Relaxed structures from a DFT study of an O vacancy near the interface of amorphous La2O3 on amorphous HfO2

They can include metastable forms and reference structures, such as a clean host or a free molecule. Learned potentials proposed many of the starting structures, and made any amorphous part.

A periodic cell (Hf40La36O133), relaxed in r2SCAN:
209
Lattice="11 0 0 0 11 0 0 0 24.8596" pbc="T T T"
La 1.377 4.903 0.008
La 2.016 9.324 0.097
O 4.377 6.228 0.225
O 8.31 2.253 0.337
Hf 9.739 7.244 0.34
O 0.658 7.428 0.854
O 0.719 10.97 0.906
La 7.663 10.671 1.012
La 4.378 2.022 1.108
La 7.639 4.495 1.293
O 0.401 3.247 1.397
O 8.905 8.632 1.42
O 5.901 8.727 1.543
O 9.493 5.786 1.724
O 2.89 8.739 2.062
O 6.108 0.843 2.381
O 3.663 3.839 2.385
O 6.36 5.83 2.584
La 4.091 6.01 2.828
La 0.713 0.909 2.998
O 3.232 0.929 3.084
La 4.605 9.905 3.244
O 9.351 0.331 3.294
La 0.005 4.488 3.289
La 7.705 7.634 3.338
La 0.849 8.118 3.372
O 1.632 6.041 3.888
La 7.654 1.613 4.068
O 9.736 7.914 4.411
O 0.952 2.777 4.522
O 6.599 9.393 4.473
O 0.983 10.168 4.498
La 3.507 2.784 4.556
O 4.178 5.03 5.005
O 3.749 8.447 5.027
O 5.785 2.384 5.446
O 7.157 6.678 5.566
La 9.726 10.082 5.643
O 8.605 1.095 6.159
La 6.303 4.607 6.204
La 2.572 10.245 6.314
La 2.595 6.352 6.352
O 0.626 7.697 6.508
La 5.833 8.375 6.471
La 9.365 6.643 6.609
O 2.695 1.748 6.666
La 0.463 2.332 6.919
O 4.965 10.462 7.172
O 0.398 10.766 7.243
O 8.359 4.715 7.34
O 8.37 8.86 7.276
La 6.631 1.079 7.448
O 1.458 4.499 7.574
O 4.443 5.457 7.828
O 3.108 8.398 7.923
O 6.19 3.124 8.44
La 3.74 3.2 8.368
La 0.642 8.606 8.617
O 9.596 6.795 9.017
O 5.917 7.937 9.15
O 0.622 2.244 9.272
La 4.36 9.815 9.432
O 7.429 0.211 9.517
La 7.785 4.809 9.55
La 8.107 8.713 9.599
O 4.296 1.187 9.669
La 0.581 4.84 9.892
La 4.035 6.473 9.914
O 2.092 10.165 9.987
La 9.676 0.922 10.149
O 1.741 6.942 10.054
O 10.21 9.659 10.297
O 2.834 4.006 10.371
O 9.388 3.516 10.485
La 2.084 1.26 10.821
O 5.894 4.128 11.148
La 6.075 1.809 11.177
O 3.906 8.524 11.555
O 7.918 5.898 11.799
La 1.358 8.777 11.786
O 8.318 1.256 12.069
O 0.038 1.301 12.217
O 4.412 5.879 12.339
O 7.656 9.572 12.321
O 3.853 1.671 12.385
O 0.917 4.649 12.424
O 10.807 7.119 12.383
La 9.626 3.277 12.843
La 3.136 3.915 12.781
Hf 6.384 5.149 12.834
La 8.671 7.698 13.089
O 2.046 10.741 13.165
Hf 4.246 7.676 13.32
O 7.22 3.329 13.367
Hf 8.028 0.034 13.57
O 6.024 0.786 13.583
O 2.238 7.472 13.61
O 6.242 7.2 13.666
Hf 0.733 6.161 13.836
Hf 3.886 0.381 13.999
Hf 0.4 0.567 14.12
O 9.867 9.898 14.118
O 4.411 9.435 14.396
O 9.58 1.531 14.525
O 5.224 4.388 14.49
O 1.339 2.276 14.598
O 10.588 4.557 14.726
O 7.9 5.843 14.848
Hf 6.285 2.475 14.943
O 2.389 5.022 14.885
O 10.308 7.25 15.029
O 4.187 2.008 15.071
O 4.462 7.059 15.476
O 7.647 8.96 15.451
O 7.485 0.788 15.655
Hf 6.562 7.125 15.746
O 2.708 10.867 15.873
Hf 1.131 3.693 15.954
O 8.071 3.34 16.062
Hf 4.127 4.893 16.129
Hf 9.714 8.943 16.05
O 10.982 0.041 16.187
Hf 9.389 5.434 16.151
Hf 3.957 9.096 16.387
O 5.119 0.015 16.451
Hf 9.276 1.458 16.64
O 5.452 3.03 16.871
O 2.908 3.435 16.879
O 0.408 5.68 16.876
Hf 6.834 10.264 17.024
O 8.698 7.199 17.055
Hf 3.776 1.531 17.161
O 10.68 2.917 17.153
O 5.942 5.587 17.205
O 2.232 8.381 17.169
O 5.75 8.451 17.226
O 8.831 10.462 17.419
Hf 1.452 10.353 17.531
O 3.347 6.058 17.632
O 10.851 8.949 17.723
Hf 7.111 3.676 17.857
O 1.85 1.384 18.015
O 8.761 4.893 18.053
O 7.91 1.832 18.197
O 3.497 10.332 18.246
Hf 1.429 6.628 18.275
O 1.425 4.534 18.992
Hf 4.846 6.295 18.955
O 6.254 10.341 18.974
O 10.128 1.065 19.138
O 4.622 1.702 19.128
Hf 0.587 2.644 19.143
Hf 8.885 6.553 19.162
O 8.473 8.538 19.209
Hf 9.862 10.029 19.319
O 0.948 10.315 19.549
O 6.857 6.543 19.649
O 10.856 6.99 19.631
O 4.473 4.587 19.806
O 7.049 3.438 19.86
Hf 4.476 10.801 19.933
O 2.732 6.667 20.086
O 4.79 7.988 20.076
Hf 6.7 8.661 20.16
Hf 8.453 1.873 20.332
O 9.955 3.329 20.282
O 1.755 2.619 20.8
Hf 5.272 2.863 20.761
Hf 2.435 4.702 20.795
O 8.482 10.777 20.787
O 3.161 9.672 21.149
O 10.351 9.153 21.227
O 9.075 5.888 21.267
O 5.754 9.992 21.406
O 0.656 5.264 21.481
Hf 1.233 9.977 21.466
O 4.136 1.086 21.649
O 6.71 1.691 21.633
Hf 3.611 7.676 21.841
O 7.6 7.989 21.806
Hf 10.812 7.087 21.895
O 3.753 3.549 21.986
Hf 10.103 4.092 22.219
O 6.156 4.271 22.265
O 9.099 2.241 22.386
O 1.543 8.152 22.418
Hf 7.371 5.997 22.474
O 2.96 5.864 22.618
O 5.381 6.712 22.643
Hf 8.561 9.638 22.574
O 1.109 0.474 22.689
Hf 2.522 2.031 22.78
Hf 5.044 10.75 23.134
O 0.686 3.197 23.273
O 8.41 4.439 23.417
O 9.74 8.171 23.365
Hf 7.269 2.595 23.463
Hf 4.561 4.819 23.56
O 10.605 5.824 23.623
O 4.142 8.863 23.638
O 6.733 9.493 23.835
O 9.098 10.824 23.991
O 3.389 0.597 24.125
O 6.079 1.04 24.227
O 3.13 3.404 24.318
O 7.43 6.678 24.42
La 10.504 1.55 24.552
O 5.875 3.693 24.732
Hf 5.704 7.805 24.667

A periodic cell (Hf40La36O133), relaxed in r2SCAN:
209
Lattice="11 0 0 0 11 0 0 0 24.8596" pbc="T T T"
La 1.975 9.18 0.08
O 8.297 2.204 0.343
La 1.276 4.715 0.254
O 4.436 6.161 0.272
Hf 9.673 7.116 0.343
O 0.594 7.346 0.861
O 0.692 10.818 0.878
La 7.648 10.554 0.951
La 4.371 1.946 1.095
O 0.366 3.066 1.466
La 7.57 4.371 1.451
O 8.882 8.522 1.451
O 5.918 8.543 1.583
O 9.441 5.658 1.745
O 2.897 8.549 2.044
O 6.017 0.582 2.288
O 3.634 3.817 2.327
La 4.029 5.991 2.801
La 0.695 0.826 2.954
O 3.226 0.83 3.073
O 6.37 5.649 3.056
La 4.558 9.772 3.22
La 0.786 8.034 3.306
O 9.398 0.156 3.357
La 7.7 7.644 3.413
La 10.772 4.364 3.66
O 1.612 5.955 3.766
La 7.526 1.247 4.042
O 1.005 2.591 4.52
La 3.458 2.727 4.505
O 9.735 7.862 4.466
O 6.543 9.303 4.519
O 1.051 10.072 4.472
O 4.195 4.944 5.023
O 3.783 8.288 5.044
O 5.729 2.251 5.305
La 6.431 4.564 5.478
La 9.846 10.075 5.699
O 10.181 4.429 5.838
O 7.318 6.66 5.845
O 8.44 0.909 6.194
La 2.628 10.426 6.242
La 2.577 6.411 6.308
O 0.671 7.716 6.508
La 9.607 6.571 6.607
La 5.654 8.248 6.556
O 2.813 1.936 6.735
La 0.5 2.636 6.898
O 5.05 10.469 7.139
O 0.542 10.872 7.201
La 6.534 1.238 7.441
O 1.693 4.566 7.679
O 9.099 8.84 7.665
O 4.365 5.863 7.832
O 6.468 3.582 7.899
O 3.058 8.7 7.893
La 3.87 3.511 8.264
La 0.628 8.846 8.56
O 9.611 6.016 8.93
O 5.898 8.142 9.12
O 0.475 2.407 9.325
La 4.346 10.002 9.406
O 7.403 0.253 9.542
O 4.488 1.411 9.535
La 7.694 4.842 9.559
La 8.037 8.944 9.702
La 0.571 4.96 9.915
La 3.973 6.655 9.937
O 1.694 7.102 10.018
O 2.067 10.358 10.022
La 9.703 0.995 10.177
O 2.883 4.068 10.364
O 10.222 9.614 10.424
O 9.033 3.334 10.534
La 2.118 1.477 10.71
O 5.875 4.128 11.112
La 6.151 1.809 11.298
O 3.909 8.609 11.559
O 7.857 5.95 11.737
La 1.308 8.87 11.78
O 8.367 1.175 12.146
O 0.093 1.369 12.205
O 4.42 5.923 12.324
O 10.8 7.095 12.347
O 7.623 9.547 12.331
O 3.864 1.663 12.356
O 0.929 4.647 12.413
La 3.158 3.946 12.761
Hf 6.362 5.174 12.816
La 9.601 3.253 12.866
La 8.684 7.683 13.082
O 2.04 10.738 13.219
O 7.188 3.324 13.332
Hf 4.238 7.723 13.316
O 6.029 0.783 13.601
O 2.234 7.491 13.578
Hf 8.034 10.971 13.633
O 6.237 7.21 13.663
Hf 0.742 6.169 13.813
Hf 3.873 0.39 13.992
Hf 0.412 0.596 14.123
O 9.878 9.892 14.11
O 4.424 9.459 14.412
O 9.59 1.538 14.548
O 5.223 4.399 14.473
O 1.355 2.284 14.62
O 10.593 4.565 14.716
O 7.905 5.844 14.812
O 2.393 5.037 14.874
Hf 6.29 2.473 14.95
O 10.32 7.25 15.012
O 4.197 2.013 15.065
O 7.656 8.983 15.424
O 4.464 7.076 15.472
O 7.496 0.791 15.668
Hf 6.569 7.133 15.736
O 2.729 10.883 15.9
Hf 1.134 3.715 15.961
O 8.07 3.35 16.055
Hf 4.129 4.903 16.116
Hf 9.385 5.435 16.139
Hf 9.726 8.932 16.051
O 10.994 0.027 16.184
Hf 3.965 9.106 16.401
O 5.132 0.032 16.483
Hf 9.292 1.45 16.665
O 5.458 3.037 16.867
O 2.915 3.441 16.869
O 0.399 5.678 16.879
O 8.686 7.198 17.031
Hf 6.841 10.268 17.038
Hf 3.776 1.536 17.165
O 10.689 2.915 17.153
O 5.946 5.589 17.191
O 2.238 8.38 17.163
O 5.771 8.458 17.216
O 8.841 10.444 17.421
Hf 1.457 10.347 17.539
O 3.35 6.053 17.627
O 10.859 8.929 17.724
Hf 7.114 3.675 17.863
O 1.859 1.378 18.032
O 8.768 4.89 18.046
O 7.903 1.826 18.194
Hf 1.431 6.62 18.282
O 3.499 10.308 18.263
O 1.43 4.518 18.989
Hf 4.848 6.269 18.955
O 6.266 10.329 18.986
O 10.126 1.05 19.1
O 4.627 1.691 19.13
Hf 0.586 2.636 19.15
Hf 8.899 6.529 19.182
O 8.482 8.512 19.211
Hf 9.864 10.011 19.319
O 6.86 6.517 19.641
O 10.868 6.964 19.639
O 0.943 10.299 19.556
O 4.474 4.565 19.811
O 7.052 3.433 19.865
Hf 4.483 10.79 19.939
O 2.73 6.65 20.079
O 4.794 7.961 20.07
Hf 6.7 8.634 20.154
Hf 8.453 1.858 20.34
O 9.953 3.303 20.294
O 1.735 2.606 20.817
Hf 5.275 2.845 20.774
Hf 2.441 4.685 20.804
O 8.499 10.754 20.781
O 10.351 9.112 21.239
O 3.168 9.652 21.156
O 9.079 5.87 21.27
O 5.757 9.962 21.409
O 0.657 5.218 21.489
Hf 1.237 9.942 21.468
O 6.722 1.677 21.624
O 4.139 1.061 21.65
Hf 3.624 7.646 21.838
O 7.587 7.956 21.802
Hf 10.827 7.03 21.933
O 3.74 3.512 21.994
Hf 10.12 4.045 22.253
O 6.129 4.238 22.287
O 9.108 2.194 22.397
O 1.551 8.12 22.426
Hf 7.367 5.949 22.474
Hf 8.587 9.578 22.544
O 2.991 5.843 22.59
O 1.097 0.441 22.676
O 5.388 6.686 22.66
Hf 2.502 2.009 22.79
Hf 5.019 10.713 23.13
O 0.672 3.137 23.329
O 8.404 4.399 23.392
O 9.735 8.106 23.382
Hf 7.271 2.568 23.479
Hf 4.532 4.772 23.587
O 10.614 5.749 23.648
O 4.127 8.819 23.645
O 6.715 9.445 23.843
O 9.082 10.76 23.972
O 3.371 0.568 24.12
O 6.068 0.998 24.204
O 3.111 3.37 24.337
O 7.439 6.639 24.416
La 10.491 1.463 24.558
Hf 5.707 7.753 24.641
O 5.875 3.645 24.758

A periodic cell (Hf40La36O133, charge +2), relaxed in r2SCAN:
209
Lattice="11 0 0 0 11 0 0 0 24.8596" pbc="T T T"
La 1.337 4.907 0
O 4.1 5.971 0.276
O 8.201 2.327 0.404
Hf 9.641 7.277 0.425
O 0.558 0.043 0.868
La 4.439 1.951 0.915
O 0.543 7.374 1.022
La 7.563 4.486 1.176
La 7.749 10.864 1.338
O 0.322 3.355 1.397
O 8.671 8.601 1.484
O 9.335 5.801 1.807
O 2.697 9.054 1.948
O 5.589 7.553 1.966
O 5.807 0.766 2.382
O 3.658 3.411 2.518
La 4.208 5.63 2.878
La 0.889 0.872 2.98
O 9.354 0.583 3.121
La 4.717 9.63 3.061
O 6.539 5.025 3.199
La 10.976 4.591 3.408
La 7.756 7.318 3.449
La 1.066 8.052 3.427
O 1.846 5.878 3.836
O 3.2 0.374 3.904
La 8.591 2.291 4.41
O 9.829 7.825 4.385
O 6.632 9.115 4.4
O 0.79 10.098 4.435
La 4.236 2.322 4.499
O 0.215 2.546 4.48
O 3.724 8.28 4.878
O 9.205 4.56 5.021
O 4.277 4.712 5.117
O 6.423 2.377 5.374
La 9.796 10.014 5.599
O 7.338 6.747 5.918
La 6.384 4.693 5.998
La 2.706 10.347 6.031
La 2.675 6.243 6.308
O 8.992 1.208 6.368
O 0.788 7.599 6.384
La 9.678 6.509 6.492
La 5.658 8.32 6.463
O 2.924 1.854 6.55
La 0.617 2.273 6.895
O 5.184 10.532 7.037
O 0.638 10.803 7.101
La 6.818 1.153 7.426
O 1.543 4.484 7.536
O 9.213 8.774 7.535
O 4.544 5.605 7.801
O 3.272 8.516 7.812
O 6.499 3.367 8.122
La 3.859 3.325 8.314
La 0.758 8.807 8.439
O 9.599 5.931 8.79
O 6.003 8.089 9.059
O 0.614 2.251 9.277
La 4.433 9.939 9.335
O 7.524 0.132 9.478
O 4.469 1.326 9.577
La 8.157 8.831 9.625
La 7.768 4.796 9.66
La 0.577 4.843 9.843
La 4.03 6.598 9.881
O 1.741 7.025 9.931
O 2.166 10.258 9.939
La 9.742 0.945 10.204
O 2.897 4.043 10.307
O 10.324 9.582 10.295
O 9.282 3.393 10.525
La 2.143 1.325 10.804
O 5.912 4.081 11.165
La 6.127 1.777 11.315
O 3.966 8.561 11.504
La 1.359 8.788 11.705
O 7.92 5.884 11.792
O 8.352 1.201 12.119
O 0.082 1.306 12.21
O 4.461 5.913 12.293
O 7.694 9.552 12.311
O 3.888 1.679 12.378
O 0.949 4.655 12.398
O 10.809 7.116 12.351
La 3.171 3.965 12.738
La 9.638 3.248 12.893
Hf 6.384 5.15 12.861
La 8.692 7.687 13.117
O 2.061 10.735 13.16
Hf 4.274 7.716 13.287
O 7.215 3.307 13.375
O 2.272 7.464 13.533
O 6.037 0.763 13.604
Hf 8.052 10.986 13.628
O 6.261 7.195 13.669
Hf 0.756 6.17 13.803
Hf 3.88 0.38 13.998
Hf 0.416 0.546 14.128
O 9.88 9.879 14.117
O 4.431 9.45 14.405
O 9.591 1.5 14.544
O 5.227 4.396 14.492
O 1.343 2.26 14.599
O 10.599 4.586 14.711
O 2.407 5.03 14.862
O 7.914 5.851 14.886
Hf 6.298 2.455 14.97
O 10.329 7.262 15.033
O 4.21 1.984 15.089
O 4.48 7.079 15.471
O 7.657 8.972 15.465
O 7.492 0.756 15.686
Hf 6.572 7.145 15.758
Hf 1.145 3.701 15.929
O 2.733 10.87 15.892
O 8.067 3.298 16.069
Hf 4.129 4.918 16.135
Hf 9.74 8.954 16.07
Hf 9.44 5.486 16.172
O 10.987 10.993 16.188
Hf 3.974 9.106 16.4
O 5.133 0.014 16.535
Hf 9.265 1.466 16.681
O 5.435 3.075 16.867
O 2.911 3.459 16.872
O 0.446 5.699 16.857
O 10.665 2.961 17.117
O 8.733 7.246 17.102
Hf 6.83 10.252 17.108
Hf 3.776 1.544 17.176
O 2.247 8.401 17.167
O 5.964 5.627 17.261
O 5.756 8.454 17.253
O 8.835 10.423 17.447
Hf 1.472 10.362 17.541
O 3.363 6.09 17.641
Hf 7.097 3.714 17.835
O 10.881 8.929 17.762
O 1.84 1.413 17.986
O 8.749 4.927 18.047
O 7.827 1.811 18.195
Hf 1.427 6.667 18.268
O 3.489 10.345 18.319
O 10.09 1.107 18.986
O 1.398 4.54 18.978
Hf 4.843 6.34 18.987
O 4.627 1.693 19.127
Hf 0.564 2.657 19.103
O 6.281 10.29 19.102
Hf 8.875 6.565 19.202
Hf 9.857 10.059 19.282
O 8.464 8.547 19.353
O 10.839 6.946 19.638
O 0.92 10.406 19.552
O 7.03 3.505 19.826
O 4.456 4.621 19.81
O 6.87 6.575 19.891
Hf 4.497 10.805 20.009
O 2.725 6.678 20.054
O 4.819 8.009 20.163
Hf 8.422 1.912 20.27
O 9.924 3.342 20.278
Hf 6.721 8.681 20.367
Hf 5.246 2.872 20.722
O 1.684 2.612 20.79
Hf 2.404 4.704 20.757
O 8.593 10.843 20.799
O 10.392 9.108 21.192
O 3.182 9.671 21.192
O 9.042 5.962 21.329
Hf 1.26 9.969 21.423
O 6.714 1.711 21.514
O 0.63 5.257 21.517
O 5.756 9.99 21.622
O 4.075 1.086 21.657
O 3.694 3.524 21.935
Hf 10.816 7.066 21.934
Hf 3.576 7.646 21.873
O 7.627 8.165 22.143
Hf 10.054 4.095 22.218
O 6.122 4.231 22.263
O 1.537 8.117 22.343
O 9.058 2.254 22.398
Hf 7.316 5.997 22.51
Hf 8.861 9.701 22.534
O 2.918 5.825 22.573
O 0.996 0.426 22.676
Hf 2.452 1.99 22.719
O 5.34 6.663 22.764
O 0.595 3.196 23.277
Hf 4.904 10.584 23.339
Hf 7.214 2.555 23.376
O 8.341 4.444 23.416
Hf 4.462 4.74 23.503
O 10.042 8.378 23.539
O 10.504 5.87 23.659
O 3.909 8.659 23.673
O 8.766 10.898 24.02
O 3.253 0.511 24.129
O 5.997 1.081 24.077
O 3.049 3.321 24.264
O 7.333 6.639 24.502
La 10.396 1.62 24.592
O 5.796 3.673 24.712
Hf 5.477 7.608 24.845
La 1.732 9.313 24.848
O 5.944 9.574 24.85

A periodic cell (Hf40La36O133, charge +1, net moment 1 μB), relaxed in r2SCAN:
209
Lattice="11 0 0 0 11 0 0 0 24.8596" pbc="T T T"
La 1.924 9.254 0.081
La 1.282 4.796 0.207
O 8.248 2.269 0.338
O 4.424 6.135 0.288
Hf 9.702 7.144 0.355
O 0.614 7.358 0.886
La 7.546 10.542 0.876
O 0.604 10.854 0.923
La 4.396 1.988 1.068
La 7.49 4.48 1.277
O 0.494 3.103 1.412
O 8.9 8.565 1.461
O 5.876 8.488 1.583
O 9.461 5.621 1.691
O 2.845 8.789 2.069
O 6.004 0.671 2.178
O 3.88 3.802 2.419
La 4.131 5.989 2.884
La 0.968 0.829 2.979
O 6.511 5.638 3.091
O 3.366 0.854 3.211
La 4.656 9.833 3.2
O 9.745 1.526 3.347
La 7.76 7.715 3.414
La 0.865 7.962 3.367
La 10.435 3.875 3.519
O 1.836 5.993 3.856
La 7.576 1.154 4.01
O 7.044 9.79 4.074
O 9.758 7.983 4.485
O 1.008 10.074 4.491
O 1.157 2.696 4.615
La 3.603 2.793 4.581
O 3.956 8.354 5.02
O 4.386 4.989 5.087
O 5.914 2.252 5.277
La 6.761 4.531 5.345
O 9.253 4.501 5.398
La 9.908 10.035 5.819
O 7.304 6.781 5.867
O 8.514 0.852 6.224
La 2.764 10.287 6.234
La 2.553 6.233 6.265
La 9.625 6.548 6.536
O 0.745 7.668 6.454
O 2.961 1.812 6.787
La 5.525 7.955 6.818
La 0.698 2.356 6.939
O 5.163 10.31 7.174
O 0.666 10.823 7.234
La 6.586 1.156 7.424
O 1.62 4.467 7.556
O 9.232 8.785 7.699
O 4.365 5.851 7.896
O 3.133 8.622 7.921
O 6.466 3.475 8.026
La 4.001 3.466 8.33
La 0.699 8.755 8.577
O 9.647 5.903 8.818
O 5.937 8.043 9.217
O 0.547 2.324 9.318
O 7.452 0.211 9.538
La 4.397 9.949 9.47
O 4.507 1.351 9.571
La 7.724 4.821 9.575
La 8.087 8.945 9.733
La 0.543 4.847 9.894
La 3.918 6.576 10.027
O 1.654 7.034 10.03
O 2.12 10.289 10.036
La 9.73 0.99 10.213
O 2.897 4.051 10.35
O 10.266 9.608 10.417
O 9.18 3.384 10.543
La 2.154 1.399 10.755
O 5.874 4.118 11.113
La 6.152 1.8 11.315
O 3.896 8.559 11.579
O 7.865 5.923 11.752
La 1.294 8.857 11.812
O 8.369 1.191 12.145
O 0.103 1.351 12.219
O 7.661 9.554 12.31
O 3.89 1.647 12.368
O 0.925 4.639 12.419
O 4.391 5.881 12.373
O 10.784 7.094 12.367
La 3.13 3.903 12.808
Hf 6.354 5.157 12.827
La 9.614 3.256 12.894
La 8.669 7.669 13.102
O 2.056 10.752 13.204
O 7.181 3.311 13.333
Hf 4.222 7.693 13.349
O 6.038 0.764 13.608
O 2.213 7.495 13.609
Hf 8.054 10.975 13.638
O 6.227 7.197 13.666
Hf 0.73 6.161 13.823
Hf 3.89 0.371 14.008
Hf 0.429 0.592 14.149
O 9.889 9.88 14.117
O 4.419 9.437 14.423
O 9.589 1.513 14.549
O 5.223 4.388 14.489
O 1.341 2.3 14.626
O 10.587 4.564 14.728
O 7.891 5.833 14.824
O 2.387 5.033 14.884
Hf 6.285 2.467 14.956
O 10.302 7.239 15.026
O 4.184 2.013 15.06
O 7.646 8.98 15.418
O 4.457 7.062 15.486
O 7.492 0.785 15.67
Hf 6.564 7.131 15.746
O 2.706 10.875 15.888
Hf 1.125 3.724 15.986
O 8.062 3.339 16.053
Hf 4.126 4.899 16.13
Hf 9.377 5.437 16.147
Hf 9.715 8.93 16.055
O 10.981 0.026 16.197
Hf 3.951 9.098 16.41
O 5.113 0.029 16.465
Hf 9.28 1.447 16.677
O 5.444 3.034 16.866
O 2.909 3.441 16.88
O 0.392 5.681 16.882
O 8.661 7.199 17.037
Hf 6.824 10.269 17.038
Hf 3.759 1.536 17.161
O 10.667 2.923 17.154
O 5.936 5.589 17.209
O 2.223 8.378 17.172
O 5.759 8.458 17.22
O 8.824 10.432 17.422
Hf 1.442 10.347 17.545
O 3.335 6.055 17.634
O 10.847 8.922 17.731
Hf 7.099 3.679 17.855
O 1.841 1.381 18.024
O 8.752 4.893 18.048
O 7.871 1.818 18.19
Hf 1.414 6.636 18.282
O 3.484 10.312 18.257
O 1.407 4.514 18.987
Hf 4.831 6.274 18.961
O 6.244 10.33 18.985
O 10.099 1.055 19.069
O 4.602 1.692 19.123
Hf 0.564 2.633 19.148
Hf 8.876 6.534 19.183
O 8.458 8.515 19.221
Hf 9.842 10.015 19.312
O 10.842 6.968 19.641
O 0.919 10.317 19.56
O 6.84 6.52 19.677
O 7.025 3.445 19.85
O 4.439 4.572 19.812
Hf 4.462 10.795 19.938
O 2.699 6.657 20.083
O 4.767 7.972 20.068
Hf 6.677 8.641 20.165
Hf 8.424 1.865 20.318
O 9.93 3.305 20.287
O 1.701 2.604 20.822
Hf 5.243 2.851 20.757
Hf 2.407 4.685 20.796
O 8.485 10.766 20.773
O 10.326 9.122 21.239
O 3.145 9.666 21.164
O 9.056 5.879 21.271
O 5.731 9.969 21.412
O 0.628 5.227 21.491
Hf 1.211 9.959 21.473
O 4.104 1.067 21.649
O 6.694 1.677 21.585
Hf 3.58 7.655 21.83
O 7.571 7.977 21.825
Hf 10.8 7.043 21.928
O 3.708 3.514 21.986
Hf 10.092 4.048 22.245
O 6.108 4.247 22.253
O 9.074 2.209 22.384
O 1.521 8.13 22.414
Hf 7.338 5.957 22.453
Hf 8.589 9.599 22.535
O 2.949 5.852 22.598
O 1.063 0.438 22.707
O 5.353 6.691 22.653
Hf 2.455 2.023 22.799
Hf 4.96 10.712 23.118
O 0.636 3.148 23.324
Hf 7.251 2.562 23.432
O 8.369 4.412 23.389
O 9.74 8.148 23.405
Hf 4.498 4.78 23.55
O 10.579 5.78 23.645
O 4.077 8.815 23.647
O 6.661 9.44 23.85
O 9.019 10.816 23.957
O 3.33 0.576 24.13
O 6.043 0.999 24.156
O 3.086 3.397 24.335
O 7.4 6.625 24.425
La 10.448 1.514 24.632
Hf 5.651 7.738 24.625
O 5.833 3.638 24.694
